Relaxed structures from a DFT study of perovskite SrTiO3 with 2 Gd for Sr and 1 Sr vacancy in 4 formula units; lowest arrangement found, stress-free

They can include metastable forms, forms that only their symmetry keeps from distorting, and reference structures, such as a clean host or a free molecule. Many lattices were held, and may come from another functional. Learned potentials proposed many of the starting structures, and made any amorphous part.

A crystal, started in the perovskite structure (Gd2SrTi4O12), loosely relaxed in PBEsol with the lattice free:
{"group": "Pm", "cell": {"a": 5.377, "b": 7.575, "c": 5.491, "beta": 90.09}, "sites": [["Gd", "1a", 0.9968, 0, 0.9466], ["Gd", "1b", 0.0109, 0.5, 0.0458], ["O", "1a", 0.0645, 0, 0.5206], ["O", "1a", 0.4176, 0, 0.9962], ["O", "1b", 0.5842, 0.5, 0.9824], ["O", "1b", 0.925, 0.5, 0.4657], ["O", "2c", 0.1937, 0.285, 0.7984], ["O", "2c", 0.2678, 0.2851, 0.2686], ["O", "2c", 0.7254, 0.2029, 0.7242], ["O", "2c", 0.7903, 0.2094, 0.1981], ["Sr", "1a", 0.5139, 0, 0.4487], ["Ti", "2c", 0.0166, 0.2601, 0.4907], ["Ti", "2c", 0.5119, 0.2553, 0.9749]]}

A crystal, started in the perovskite structure (2 Gd, 12 O, 1 Sr and 4 Ti atoms), loosely relaxed in PBEsol with the lattice free:
19
Lattice="3.8295 3.7866 0.005 3.8271 -3.7842 -0.001 -0.0041 -0.006 -7.7024" pbc="T T T"
O 5.724 -1.663 -7.673
O 5.733 1.615 -7.678
O 1.605 -0.029 -5.924
Ti 1.91 1.864 -5.855
Ti 5.736 1.859 -5.858
O 3.795 -1.79 -5.498
O 3.799 1.73 -5.51
O 5.854 -0.025 -5.309
Gd 0.069 -0.029 -3.899
Gd 3.764 -0.042 -3.898
O 1.914 -1.473 -3.812
O 1.93 1.434 -3.815
O 5.52 -0.007 -2.405
O 3.827 -2.232 -2.089
O 3.828 2.217 -2.07
Ti 1.951 1.797 -1.901
Ti 5.756 1.836 -1.921
O 2.196 -0.016 -1.676
Sr 0.039 -0.033 -0.079

A crystal, started in the perovskite structure (Gd2SrTi4O12), relaxed in PBEsol with the lattice free:
{"group": "Pm", "cell": {"a": 5.342, "b": 7.7, "c": 5.442, "beta": 90.6}, "sites": [["Gd", "1a", 0.5094, 0, 0.4441], ["Gd", "1a", 0.9951, 0, 0.9519], ["O", "1a", 0.0829, 0, 0.5247], ["O", "1a", 0.4217, 0, 0.0273], ["O", "1b", 0.5462, 0.5, 0.985], ["O", "1b", 0.9489, 0.5, 0.5015], ["O", "2c", 0.1951, 0.2606, 0.8066], ["O", "2c", 0.285, 0.2676, 0.2915], ["O", "2c", 0.7129, 0.1902, 0.7243], ["O", "2c", 0.784, 0.1998, 0.2183], ["Sr", "1b", 0.0088, 0.5, 0.024], ["Ti", "2c", 0.0163, 0.2593, 0.4916], ["Ti", "2c", 0.5018, 0.2558, 0.9815]]}

A crystal, started in the perovskite structure (Gd2SrTi4O12), relaxed in r2SCAN+rVV10 with the lattice free:
{"group": "Pm", "cell": {"a": 5.353, "b": 7.717, "c": 5.439, "beta": 90.51}, "sites": [["Gd", "1a", 0.509, 0, 0.4475], ["Gd", "1a", 0.9957, 0, 0.9542], ["O", "1a", 0.0811, 0, 0.5212], ["O", "1a", 0.4229, 0, 0.0281], ["O", "1b", 0.5456, 0.5, 0.9832], ["O", "1b", 0.9465, 0.5, 0.5036], ["O", "2c", 0.1972, 0.2598, 0.8046], ["O", "2c", 0.2845, 0.2694, 0.2911], ["O", "2c", 0.7139, 0.1911, 0.7252], ["O", "2c", 0.7842, 0.2012, 0.2182], ["Sr", "1b", 0.0082, 0.5, 0.0217], ["Ti", "2c", 0.0156, 0.2601, 0.4918], ["Ti", "2c", 0.5016, 0.2566, 0.9825]]}

A crystal, started in the perovskite structure (Gd2SrTi4O12), relaxed in LDA with the lattice free:
{"group": "Pm", "cell": {"a": 5.294, "b": 7.645, "c": 5.383, "beta": 90.43}, "sites": [["Gd", "1a", 0.5087, 0, 0.4454], ["Gd", "1a", 0.9954, 0, 0.9531], ["O", "1a", 0.0825, 0, 0.5228], ["O", "1a", 0.4232, 0, 0.0251], ["O", "1b", 0.5471, 0.5, 0.9845], ["O", "1b", 0.9479, 0.5, 0.5028], ["O", "2c", 0.1951, 0.2604, 0.8062], ["O", "2c", 0.2852, 0.2672, 0.2899], ["O", "2c", 0.7148, 0.1898, 0.723], ["O", "2c", 0.7837, 0.1999, 0.2179], ["Sr", "1b", 0.0096, 0.5, 0.0252], ["Ti", "2c", 0.0139, 0.259, 0.4934], ["Ti", "2c", 0.5016, 0.2561, 0.9833]]}
